Relaxed structures from a DFT study of these cases:
- an O vacancy with added F near the interface of amorphous Al2O3 on bixbyite In2O3(001)
- an O vacancy near the interface of amorphous Al2O3 on bixbyite In2O3(001)

They can include metastable forms and reference structures, such as a clean host or a free molecule. Learned potentials proposed many of the starting structures, and made any amorphous part.

A periodic cell (Al44FIn48O137, net moment 1 μB), relaxed in r2SCAN:
230
Lattice="10.1571 0 0 0 10.1571 0 0 0 26.5713" pbc="T T T"
O 6.495 4.043 0.108
O 1.963 4.521 0.253
O 3.882 9.477 0.334
In 2.681 7.772 0.939
In 7.877 2.7 1.101
In 0.088 4.967 1.068
In 7.601 7.76 1.134
In 0.215 9.836 1.054
In 5.293 0.575 1.236
In 2.707 2.794 1.225
In 5.35 5.441 1.253
O 9.314 1.246 2.076
O 1.204 6.444 2.125
O 6.306 9.099 2.128
O 4.204 4.038 2.219
O 4.008 6.802 2.332
O 1.724 9.172 2.401
O 3.665 1.339 2.535
O 8.74 4.141 2.465
O 6.794 6.345 2.517
O 9.076 8.664 2.454
O 6.507 1.746 2.607
O 1.371 3.643 2.666
In 7.825 0.125 3.308
In 2.658 5.252 3.304
In 0.483 7.765 3.635
In 4.919 2.673 3.748
In 9.974 2.679 3.662
In 5.516 7.763 3.671
In 2.665 0.156 3.981
In 7.793 5.226 4.046
O 1.345 1.704 4.808
O 6.445 3.672 4.814
O 9.11 6.813 4.787
O 4.005 8.729 4.788
O 6.792 9.197 4.848
O 8.736 1.274 4.854
O 3.657 4.135 4.894
O 1.728 6.357 4.873
O 9.207 4.031 5.247
O 6.321 6.437 5.235
O 1.251 9.112 5.204
O 4.098 1.334 5.279
In 0.137 0.498 6.194
In 2.677 2.714 6.199
In 7.777 2.696 6.22
In 5.226 4.876 6.217
In 0.154 5.588 6.208
In 2.656 7.782 6.211
In 7.771 7.784 6.189
In 5.236 9.973 6.208
O 6.341 1.356 7.196
O 1.263 4.054 7.199
O 4.08 6.405 7.154
O 9.191 9.122 7.18
O 1.698 1.294 7.544
O 8.735 6.363 7.548
O 9.108 1.732 7.636
O 6.792 4.121 7.555
O 6.426 8.746 7.617
O 3.669 9.176 7.635
O 4.013 3.644 7.688
O 1.342 6.823 7.653
In 7.766 0.169 8.409
In 2.674 5.235 8.427
In 4.913 7.689 8.649
In 0.485 2.72 8.742
In 5.569 2.692 8.771
In 9.957 7.787 8.755
In 2.619 0.194 9.054
In 7.773 5.246 9.08
O 6.417 6.828 9.841
O 4.014 1.621 9.943
O 9.114 3.674 9.865
O 3.639 6.435 9.943
O 1.39 8.769 9.895
O 8.751 9.22 9.944
O 6.799 1.288 9.965
O 1.725 4.131 9.993
O 1.24 1.371 10.339
O 6.358 4.063 10.304
O 9.199 6.447 10.334
F 4.149 9.099 10.4
In 2.673 2.67 11.348
In 7.799 2.729 11.286
In 0.128 4.87 11.302
In 5.246 5.606 11.285
In 2.586 7.725 11.322
In 7.732 7.803 11.282
In 0.123 10.01 11.321
In 5.247 0.627 11.397
O 4.133 4.027 12.169
O 6.264 9.163 12.22
O 9.184 1.378 12.389
O 1.194 6.406 12.377
O 8.747 4.132 12.648
O 6.786 6.39 12.613
O 6.457 1.862 12.687
O 4.004 6.873 12.674
O 9.092 8.774 12.657
O 1.689 9.176 12.66
O 1.353 3.635 12.755
O 3.639 1.3 12.851
In 2.718 5.251 13.396
In 7.685 0.134 13.451
In 0.38 7.739 13.833
In 4.92 2.749 13.895
In 9.986 2.735 13.935
In 5.497 7.747 13.937
In 7.856 5.317 14.158
In 2.559 0.059 14.293
O 3.8 4.243 14.826
O 8.898 6.986 14.894
O 6.969 8.96 14.887
O 4.152 9.036 15.013
O 1.062 1.413 15.088
O 6.71 3.577 15.108
O 8.678 1.128 15.218
O 5.799 1.237 15.218
O 2.134 6.295 15.25
O 9.332 4.173 15.344
O 6.082 6.145 15.258
O 1.102 8.91 15.455
Al 7.248 2.004 15.799
Al 7.987 8.084 15.966
Al 4.774 0.132 16.103
Al 10.134 0.18 16.107
O 3.342 1.165 16.269
Al 6.031 4.75 16.28
Al 3.051 4.934 16.297
O 1.594 3.875 16.422
Al 1.915 2.094 16.733
Al 0.048 4.78 16.731
Al 1.68 7.31 16.677
O 9.131 9.067 16.936
O 4.629 4.097 17.128
O 0.118 6.512 17.207
O 7.47 4.879 17.403
O 7.055 7.6 17.367
O 0.629 1.084 17.54
O 7.301 2.06 17.563
O 2.855 6.128 17.644
O 5.576 9.889 17.593
O 1.468 8.512 18.029
O 9.764 3.939 18.325
Al 8.002 3.469 18.424
Al 7.594 6.322 18.414
Al 9.871 8.135 18.371
O 2.451 2.78 18.47
Al 4.172 3.199 18.567
Al 5.851 8.292 18.59
Al 6.514 0.808 18.722
O 4.141 7.997 18.99
Al 0.759 0.706 19.279
O 5.013 1.81 19.379
Al 1.096 3.591 19.36
Al 3.356 6.22 19.405
O 6.208 6.592 19.407
Al 2.6 8.719 19.365
O 8.905 6.954 19.456
O 6.82 9.402 19.607
O 9.745 9.535 19.616
O 6.928 3.907 19.724
O 4.287 4.564 19.663
O 2.461 0.273 19.767
O 7.721 1.444 20.037
O 0.306 2.193 20.173
O 1.88 4.882 20.258
O 2.101 7.325 20.304
Al 5.946 5.313 20.602
Al 8.239 9.832 20.666
Al 3.939 1.015 20.774
Al 6.496 2.565 20.919
O 4.291 6.265 21.218
Al 8.572 6.783 21.262
Al 3.699 4.245 21.429
O 3.108 2.481 21.51
Al 9.272 2.268 21.568
Al 1.663 6.168 21.646
O 5.545 1.222 21.732
O 7.314 5.675 21.736
O 5.454 3.944 21.792
O 7.904 8.37 21.801
O 3.744 9.498 21.768
O 9.175 0.538 22.018
O 10.055 6.115 22.005
O 7.767 2.949 22.104
Al 3.995 7.723 22.197
O 0.157 3.392 22.504
O 2.503 4.681 22.699
Al 1.836 2.858 22.814
O 1.498 0.975 22.933
O 2.404 7.357 22.862
Al 6.943 4.236 23.086
Al 2.939 10.156 23.198
Al 6.95 8.293 23.345
Al 0.013 0.078 23.398
Al 9.957 4.954 23.406
Al 5.74 1.187 23.478
O 5.225 7.745 23.488
O 0.113 8.572 23.946
O 6.911 10.023 23.975
O 4.117 0.923 24.116
O 6.172 2.733 24.159
O 8.434 4.667 24.171
O 6.127 5.396 24.162
O 7.955 7.369 24.433
Al 1.759 7.712 24.54
O 1.672 3.148 24.594
O 0.858 5.875 24.558
O 2.496 9.361 24.653
O 9.503 1.06 24.776
Al 4.837 6.365 24.886
Al 2.336 4.872 25.138
O 4.117 4.592 25.297
Al 7.49 5.788 25.267
Al 7.936 0.357 25.369
O 3.142 6.818 25.44
Al 9.452 7.771 25.389
Al 0.48 2.256 25.569
Al 5.278 3.28 25.57
Al 3.237 0.482 25.744
O 6.024 6.742 26.283
O 0.883 8.075 26.315
O 8.616 9.15 26.298
O 4.231 2.017 26.424
O 1.604 1.176 26.521
O 6.949 1.181 26.505
O 9.598 3.232 26.546
O 8.796 6.342 26.54

A periodic cell (Al44FIn48O137, charge +1), relaxed in r2SCAN:
230
Lattice="10.1571 0 0 0 10.1571 0 0 0 26.5713" pbc="T T T"
O 6.488 4.027 0.126
O 1.966 4.528 0.262
O 3.877 9.475 0.345
In 2.68 7.767 0.934
In 0.214 9.831 1.05
In 7.877 2.694 1.101
In 0.083 4.968 1.056
In 7.593 7.755 1.127
In 5.292 0.572 1.235
In 2.704 2.791 1.218
In 5.34 5.433 1.243
O 9.314 1.238 2.086
O 1.197 6.435 2.132
O 6.302 9.093 2.136
O 4.198 4.036 2.228
O 4.002 6.797 2.339
O 1.718 9.165 2.412
O 3.662 1.336 2.544
O 8.742 4.134 2.471
O 6.786 6.338 2.521
O 9.07 8.657 2.461
O 6.505 1.738 2.618
O 1.375 3.63 2.674
In 7.823 0.118 3.304
In 2.651 5.244 3.297
In 0.479 7.76 3.63
In 4.915 2.668 3.744
In 9.972 2.672 3.656
In 5.513 7.755 3.664
In 2.662 0.15 3.978
In 7.79 5.22 4.041
O 1.341 1.697 4.816
O 6.441 3.665 4.818
O 9.109 6.806 4.792
O 4.008 8.721 4.795
O 8.732 1.266 4.859
O 3.654 4.13 4.901
O 1.728 6.35 4.877
O 6.792 9.19 4.853
O 6.319 6.431 5.241
O 1.252 9.105 5.213
O 4.095 1.326 5.286
O 9.203 4.026 5.253
In 0.135 0.494 6.191
In 2.675 2.708 6.196
In 7.776 2.689 6.216
In 5.224 4.867 6.213
In 0.153 5.582 6.202
In 2.656 7.773 6.207
In 7.768 7.777 6.186
In 5.237 9.965 6.202
O 6.341 1.348 7.193
O 1.263 4.05 7.198
O 4.079 6.397 7.155
O 9.188 9.118 7.178
O 1.698 1.288 7.547
O 8.733 6.359 7.548
O 9.109 1.726 7.638
O 6.792 4.115 7.555
O 6.423 8.741 7.619
O 3.667 9.168 7.636
O 4.014 3.638 7.69
O 1.339 6.817 7.652
In 7.766 0.164 8.407
In 2.673 5.229 8.422
In 4.911 7.683 8.647
In 0.487 2.714 8.741
In 5.572 2.688 8.768
In 9.954 7.782 8.752
In 2.62 0.188 9.054
In 7.772 5.242 9.079
O 6.416 6.825 9.836
O 4.016 1.615 9.934
O 9.115 3.669 9.859
O 3.636 6.434 9.935
O 1.391 8.762 9.886
O 8.755 9.215 9.937
O 6.8 1.287 9.957
O 1.725 4.124 9.984
O 1.245 1.363 10.335
O 6.358 4.061 10.297
O 9.2 6.44 10.327
F 4.144 9.1 10.391
In 2.675 2.666 11.347
In 7.799 2.727 11.285
In 0.127 4.863 11.301
In 5.248 5.604 11.287
In 2.589 7.723 11.321
In 7.736 7.8 11.284
In 0.127 10.003 11.323
In 5.247 0.627 11.396
O 4.13 4.026 12.156
O 6.271 9.164 12.204
O 9.183 1.374 12.375
O 1.198 6.404 12.362
O 8.745 4.131 12.639
O 6.789 6.386 12.603
O 9.1 8.768 12.648
O 1.698 9.173 12.648
O 6.454 1.863 12.676
O 1.348 3.632 12.74
O 4.008 6.869 12.663
O 3.64 1.297 12.836
In 2.716 5.248 13.394
In 7.686 0.132 13.451
In 0.389 7.731 13.837
In 4.921 2.742 13.902
In 9.986 2.731 13.937
In 5.498 7.739 13.94
In 7.855 5.31 14.159
In 2.56 0.057 14.294
O 3.791 4.23 14.813
O 8.899 6.982 14.877
O 6.977 8.947 14.872
O 4.16 9.035 14.995
O 1.062 1.412 15.074
O 6.707 3.572 15.101
O 8.679 1.128 15.203
O 5.809 1.224 15.2
O 6.079 6.131 15.245
O 2.136 6.298 15.236
O 9.331 4.171 15.334
O 1.104 8.916 15.44
Al 7.25 2 15.797
Al 7.995 8.078 15.962
Al 4.779 0.127 16.095
Al 10.138 0.178 16.103
O 3.344 1.164 16.241
Al 6.039 4.746 16.285
Al 3.054 4.922 16.294
O 1.591 3.87 16.405
Al 1.92 2.094 16.73
Al 0.044 4.771 16.73
Al 1.683 7.293 16.683
O 9.135 9.065 16.927
O 4.629 4.09 17.117
O 0.115 6.505 17.193
O 7.478 4.872 17.399
O 7.058 7.59 17.357
O 0.636 1.08 17.532
O 7.301 2.058 17.557
O 2.855 6.118 17.637
O 5.58 9.886 17.583
O 1.469 8.505 18.021
O 9.769 3.932 18.321
Al 8.006 3.459 18.43
Al 7.599 6.317 18.412
Al 9.871 8.137 18.37
O 2.455 2.783 18.459
Al 4.177 3.2 18.567
Al 5.856 8.288 18.585
Al 6.513 0.807 18.72
O 4.142 7.992 18.978
Al 0.762 0.707 19.277
O 5.013 1.806 19.373
Al 1.102 3.588 19.362
Al 3.367 6.222 19.402
O 6.211 6.59 19.403
Al 2.601 8.717 19.358
O 8.91 6.952 19.452
O 6.823 9.4 19.601
O 9.746 9.537 19.61
O 6.93 3.91 19.722
O 4.291 4.566 19.659
O 2.463 0.271 19.761
O 7.722 1.448 20.029
O 0.31 2.193 20.173
O 1.887 4.874 20.267
O 2.105 7.321 20.297
Al 5.948 5.315 20.603
Al 8.241 9.834 20.662
Al 3.942 1.014 20.773
Al 6.501 2.566 20.919
O 4.295 6.267 21.215
Al 8.575 6.784 21.26
Al 3.699 4.244 21.428
O 3.11 2.48 21.511
Al 9.28 2.271 21.573
Al 1.667 6.168 21.642
O 5.548 1.223 21.73
O 7.316 5.678 21.739
O 5.457 3.945 21.792
O 7.907 8.372 21.799
O 3.746 9.498 21.769
O 9.178 0.539 22.016
O 10.059 6.117 22.006
O 7.772 2.95 22.104
Al 3.999 7.723 22.196
O 0.164 3.392 22.511
O 2.512 4.679 22.711
Al 1.843 2.858 22.821
O 1.5 0.975 22.942
O 2.407 7.356 22.86
Al 6.946 4.236 23.085
Al 2.942 10.155 23.199
Al 6.953 8.293 23.341
Al 0.014 0.077 23.397
Al 9.962 4.956 23.405
Al 5.741 1.187 23.476
O 5.228 7.741 23.492
O 0.117 8.572 23.952
O 6.911 10.021 23.977
O 4.118 0.923 24.121
O 6.176 2.73 24.164
O 8.439 4.668 24.172
O 6.129 5.391 24.171
O 7.956 7.373 24.437
Al 1.762 7.709 24.534
O 1.677 3.147 24.605
O 0.859 5.879 24.566
O 2.501 9.356 24.656
O 9.502 1.054 24.78
Al 4.84 6.369 24.886
Al 2.339 4.871 25.141
O 4.121 4.595 25.321
Al 7.497 5.793 25.259
Al 7.934 0.352 25.37
O 3.143 6.82 25.446
Al 9.457 7.771 25.389
Al 0.478 2.251 25.567
Al 5.28 3.276 25.571
Al 3.237 0.476 25.744
O 6.029 6.742 26.291
O 0.883 8.078 26.327
O 8.616 9.146 26.305
O 4.231 2.011 26.432
O 1.601 1.172 26.529
O 6.952 1.169 26.517
O 8.797 6.339 26.543
O 9.601 3.224 26.555

A periodic cell (Al44FIn48O137, charge +1), relaxed in HSE06:
230
Lattice="10.1571 0 0 0 10.1571 0 0 0 26.5713" pbc="T T T"
O 6.441 3.992 0.179
O 1.95 4.502 0.263
O 3.868 9.493 0.365
In 2.684 7.781 0.946
In 7.87 2.691 1.113
In 0.083 4.96 1.07
In 7.604 7.761 1.143
In 0.213 9.84 1.071
In 5.293 0.576 1.243
In 2.709 2.793 1.237
In 5.352 5.438 1.268
O 9.311 1.241 2.104
O 1.195 6.43 2.142
O 6.307 9.094 2.142
O 4.189 4.051 2.247
O 4.004 6.803 2.344
O 1.714 9.17 2.425
O 8.742 4.134 2.481
O 6.792 6.348 2.533
O 9.072 8.667 2.477
O 3.664 1.343 2.559
O 6.497 1.73 2.631
O 1.377 3.63 2.688
In 7.821 0.125 3.316
In 2.648 5.247 3.308
In 0.481 7.76 3.637
In 9.974 2.676 3.667
In 5.517 7.765 3.672
In 4.913 2.675 3.753
In 2.663 0.157 3.99
In 7.793 5.225 4.05
O 1.342 1.699 4.828
O 6.441 3.673 4.823
O 9.112 6.808 4.8
O 4.012 8.729 4.804
O 8.737 1.274 4.867
O 3.656 4.131 4.913
O 1.728 6.357 4.882
O 6.791 9.193 4.859
O 6.323 6.436 5.243
O 1.257 9.111 5.218
O 4.096 1.331 5.293
O 9.201 4.034 5.258
In 0.137 0.5 6.197
In 2.678 2.713 6.205
In 7.777 2.696 6.22
In 5.225 4.874 6.217
In 0.153 5.588 6.208
In 2.657 7.778 6.211
In 7.769 7.783 6.19
In 5.239 9.972 6.208
O 6.346 1.354 7.197
O 1.266 4.057 7.203
O 4.079 6.403 7.16
O 9.185 9.126 7.179
O 1.696 1.298 7.555
O 9.112 1.732 7.639
O 6.792 4.121 7.556
O 8.735 6.368 7.552
O 6.42 8.749 7.618
O 3.668 9.172 7.644
O 4.017 3.648 7.696
O 1.338 6.822 7.651
In 7.766 0.174 8.406
In 2.672 5.237 8.425
In 4.91 7.688 8.643
In 0.485 2.724 8.744
In 5.575 2.697 8.768
In 9.954 7.79 8.751
In 2.619 0.198 9.056
In 7.772 5.249 9.079
O 6.412 6.829 9.831
O 4.017 1.619 9.938
O 9.116 3.68 9.862
O 3.634 6.447 9.933
O 1.392 8.772 9.887
O 8.756 9.221 9.928
O 6.801 1.304 9.952
O 1.718 4.133 9.982
O 1.247 1.373 10.335
O 6.359 4.072 10.293
O 9.198 6.448 10.323
F 4.142 9.109 10.399
In 2.675 2.68 11.345
In 7.795 2.74 11.285
In 0.127 4.875 11.302
In 5.245 5.611 11.283
In 2.586 7.729 11.324
In 7.73 7.808 11.275
In 0.124 10.015 11.315
In 5.251 0.642 11.395
O 4.123 4.04 12.152
O 6.281 9.184 12.191
O 9.178 1.382 12.371
O 1.201 6.412 12.373
O 8.746 4.14 12.632
O 6.784 6.396 12.593
O 9.097 8.781 12.628
O 1.692 9.184 12.639
O 6.451 1.871 12.672
O 1.346 3.644 12.734
O 4.006 6.872 12.661
O 3.641 1.311 12.833
In 7.687 0.137 13.445
In 2.72 5.253 13.4
In 0.373 7.753 13.819
In 4.918 2.738 13.901
In 9.989 2.733 13.926
In 5.503 7.739 13.932
In 7.856 5.312 14.152
In 2.559 0.056 14.287
O 3.794 4.224 14.81
O 8.898 6.983 14.855
O 6.983 8.941 14.856
O 4.171 9.05 14.968
O 1.055 1.408 15.063
O 6.707 3.571 15.101
O 8.673 1.125 15.197
O 5.807 1.234 15.204
O 6.094 6.128 15.234
O 9.331 4.164 15.32
O 2.156 6.281 15.252
O 1.098 8.915 15.418
Al 7.25 2.002 15.798
Al 7.993 8.069 15.951
Al 4.779 0.128 16.087
Al 10.141 0.171 16.091
O 3.337 1.154 16.222
Al 6.037 4.745 16.278
Al 3.051 4.91 16.295
O 1.588 3.857 16.402
Al 1.919 2.083 16.722
Al 0.039 4.755 16.72
Al 1.674 7.257 16.695
O 9.138 9.055 16.911
O 4.628 4.092 17.118
O 0.101 6.487 17.18
O 7.469 4.874 17.401
O 7.058 7.593 17.354
O 0.645 1.065 17.523
O 7.3 2.058 17.56
O 2.842 6.097 17.648
O 5.572 9.89 17.582
O 1.462 8.481 18.018
O 9.763 3.923 18.313
Al 7.999 3.463 18.427
Al 7.597 6.321 18.41
Al 9.861 8.143 18.362
O 2.455 2.776 18.453
Al 4.175 3.202 18.568
Al 5.853 8.29 18.583
Al 6.505 0.811 18.724
O 4.139 7.983 18.968
Al 0.764 0.705 19.27
O 5.006 1.808 19.377
Al 1.101 3.586 19.351
Al 3.357 6.212 19.408
O 6.215 6.594 19.404
O 8.908 6.957 19.447
Al 2.6 8.706 19.351
O 6.822 9.405 19.594
O 9.742 9.541 19.598
O 6.932 3.908 19.727
O 4.294 4.564 19.661
O 2.461 0.259 19.759
O 7.715 1.446 20.041
O 0.305 2.192 20.162
O 1.889 4.878 20.247
O 2.115 7.323 20.307
Al 5.948 5.316 20.604
Al 8.241 9.835 20.657
Al 3.935 1.015 20.78
Al 6.495 2.57 20.925
O 4.29 6.264 21.215
Al 8.574 6.786 21.258
Al 3.697 4.243 21.422
O 3.103 2.48 21.509
Al 9.27 2.267 21.562
Al 1.674 6.164 21.644
O 5.536 1.232 21.738
O 7.316 5.68 21.737
O 5.455 3.951 21.795
O 7.904 8.375 21.796
O 3.743 9.503 21.781
O 9.186 0.537 22.012
O 10.063 6.12 22
O 7.765 2.947 22.112
Al 3.994 7.722 22.198
O 0.153 3.393 22.496
O 2.497 4.676 22.688
Al 1.83 2.862 22.813
O 2.411 7.351 22.87
O 1.502 0.98 22.953
Al 6.95 4.243 23.09
Al 2.946 0.006 23.21
Al 6.948 8.309 23.339
Al 0.015 0.087 23.404
Al 9.975 4.96 23.399
Al 5.736 1.201 23.483
O 5.231 7.738 23.487
O 0.128 8.585 23.966
O 6.907 10.034 23.982
O 4.118 0.93 24.134
O 6.171 2.74 24.178
O 8.448 4.696 24.166
O 6.139 5.395 24.185
O 7.96 7.411 24.443
Al 1.772 7.712 24.544
O 1.651 3.16 24.595
O 0.873 5.882 24.563
O 2.51 9.36 24.664
O 9.498 1.061 24.785
Al 4.84 6.362 24.898
Al 2.328 4.867 25.152
Al 7.512 5.836 25.242
O 4.109 4.598 25.299
Al 7.933 0.357 25.377
Al 9.465 7.798 25.403
O 3.15 6.828 25.471
Al 0.472 2.261 25.578
Al 5.266 3.28 25.582
Al 3.232 0.484 25.756
O 6.035 6.729 26.302
O 0.889 8.093 26.343
O 8.623 9.162 26.324
O 4.218 2.015 26.444
O 1.593 1.183 26.54
O 6.954 1.163 26.533
O 8.8 6.358 26.544
O 9.587 3.225 26.568
